Relaxed crystal structures

KInBr2 (Cmcm), relaxed in HSE06+D3:
{"group": "Cmcm", "cell": {"a": 4.51, "b": 25.196, "c": 4.591}, "sites": [["In", "4c", 0, 0.447, 0.25], ["Br", "4c", 0, 0.3183, 0.25], ["K", "4c", 0, 0.1888, 0.25], ["Br", "4c", 0, 0.0655, 0.25]]}

NaInBr2 (I41/amd), relaxed in HSE06+D3:
{"group": "I4_1/amd", "origin": 1, "cell": {"a": 6.277, "c": 12.38}, "sites": [["In", "4a", 0, 0, 0], ["Na", "4b", 0, 0, 0.5], ["Br", "8e", 0, 0, 0.268]]}

InGaO2 (R3m), relaxed in HSE06+D3:
{"group": "R3m", "cell": {"a": 3.295, "c": 17.682}, "sites": [["In", "3a", 0, 0, 0], ["Ga", "3a", 0, 0, 0.1594], ["O", "3a", 0, 0, 0.2699], ["O", "3a", 0, 0, 0.493]]}

InAlS2 (R3m), relaxed in HSE06+D3:
{"group": "R3m", "cell": {"a": 3.674, "c": 23.476}, "sites": [["In", "3a", 0, 0, 0], ["Al", "3a", 0, 0, 0.113], ["S", "3a", 0, 0, 0.2788], ["S", "3a", 0, 0, 0.4866]]}

InBS2 (I4/mcm), relaxed in HSE06+D3:
{"group": "I4/mcm", "cell": {"a": 7.433, "c": 5.309}, "sites": [["In", "4c", 0, 0, 0], ["B", "4b", 0, 0.5, 0.25], ["S", "8h", 0.1332, 0.6332, 0]]}

LiInCl2 (I4/mcm), relaxed in HSE06+D3:
{"group": "I4/mcm", "cell": {"a": 7.753, "c": 5.752}, "sites": [["In", "4c", 0, 0, 0], ["Li", "4b", 0, 0.5, 0.25], ["Cl", "8h", 0.1626, 0.6626, 0]]}

LiInF2 (I4/mcm), relaxed in r2SCAN+rVV10:
{"group": "I4/mcm", "cell": {"a": 6.406, "c": 5.488}, "sites": [["In", "4c", 0, 0, 0], ["Li", "4b", 0, 0.5, 0.25], ["F", "8h", 0.1448, 0.6448, 0]]}

InGaO2 (I4/mcm), relaxed in HSE06+D3:
{"group": "I4/mcm", "cell": {"a": 6.547, "c": 5.422}, "sites": [["In", "4c", 0, 0, 0], ["Ga", "4b", 0, 0.5, 0.25], ["O", "8h", 0.1398, 0.6398, 0]]}

KInBr2 (P21/m), relaxed in r2SCAN+rVV10:
{"group": "P2_1/m", "cell": {"a": 8.628, "b": 5.261, "c": 7.901, "beta": 112.56}, "sites": [["In", "2e", 0.9456, 0.25, -0.0079], ["Br", "2e", 0.8393, 0.25, 0.2751], ["Br", "2e", 0.6644, 0.25, 0.6845], ["K", "2e", 0.2574, 0.25, 0.5388]]}

RbInBr2 (Pnma), relaxed in r2SCAN+rVV10:
{"group": "Pnma", "cell": {"a": 9.187, "b": 5.185, "c": 12.249}, "sites": [["In", "4c", 0.043, 0.25, 0.0241], ["Br", "4c", 0.3272, 0.25, 0.9763], ["Br", "4c", 0.0879, 0.25, 0.2404], ["Rb", "4c", 0.6488, 0.25, 0.8258]]}

RbInI2 (Pnma), relaxed in r2SCAN+rVV10:
{"group": "Pnma", "cell": {"a": 9.871, "b": 5.242, "c": 13.475}, "sites": [["In", "4c", 0.0393, 0.25, 0.0201], ["I", "4c", 0.3253, 0.25, 0.9734], ["I", "4c", 0.0734, 0.25, 0.2346], ["Rb", "4c", 0.6623, 0.25, 0.8268]]}

RbInBr2 (Pnma), relaxed in HSE06+D3:
{"group": "Pnma", "cell": {"a": 9.177, "b": 5.13, "c": 12.178}, "sites": [["In", "4c", 0.0436, 0.25, 0.0247], ["Br", "4c", 0.3263, 0.25, 0.976], ["Br", "4c", 0.0899, 0.25, 0.2409], ["Rb", "4c", 0.6465, 0.25, 0.8264]]}

CsInI2 (Pnma), relaxed in r2SCAN+rVV10:
{"group": "Pnma", "cell": {"a": 10.181, "b": 5.346, "c": 13.614}, "sites": [["In", "4c", 0.0368, 0.25, 0.0184], ["I", "4c", 0.3127, 0.25, 0.9627], ["I", "4c", 0.0741, 0.25, 0.2303], ["Cs", "4c", 0.662, 0.25, 0.8296]]}

RbInI2 (Pnma), relaxed in HSE06+D3:
{"group": "Pnma", "cell": {"a": 9.779, "b": 5.181, "c": 13.197}, "sites": [["In", "4c", 0.0398, 0.25, 0.0213], ["I", "4c", 0.3261, 0.25, 0.9738], ["I", "4c", 0.0752, 0.25, 0.2383], ["Rb", "4c", 0.6629, 0.25, 0.8246]]}

RbInIBr (Pnma), relaxed in HSE06+D3:
{"group": "Pnma", "cell": {"a": 9.612, "b": 5.113, "c": 12.614}, "sites": [["In", "4c", 0.041, 0.25, 0.0241], ["I", "4c", 0.3314, 0.25, 0.9751], ["Br", "4c", 0.0723, 0.25, 0.2348], ["Rb", "4c", 0.6638, 0.25, 0.8082]]}

KInI2 (Pnma), relaxed in HSE06+D3:
{"group": "Pnma", "cell": {"a": 9.61, "b": 5.093, "c": 13.167}, "sites": [["In", "4c", 0.0416, 0.25, 0.0228], ["I", "4c", 0.3329, 0.25, 0.9808], ["I", "4c", 0.0789, 0.25, 0.2401], ["K", "4c", 0.656, 0.25, 0.8259]]}
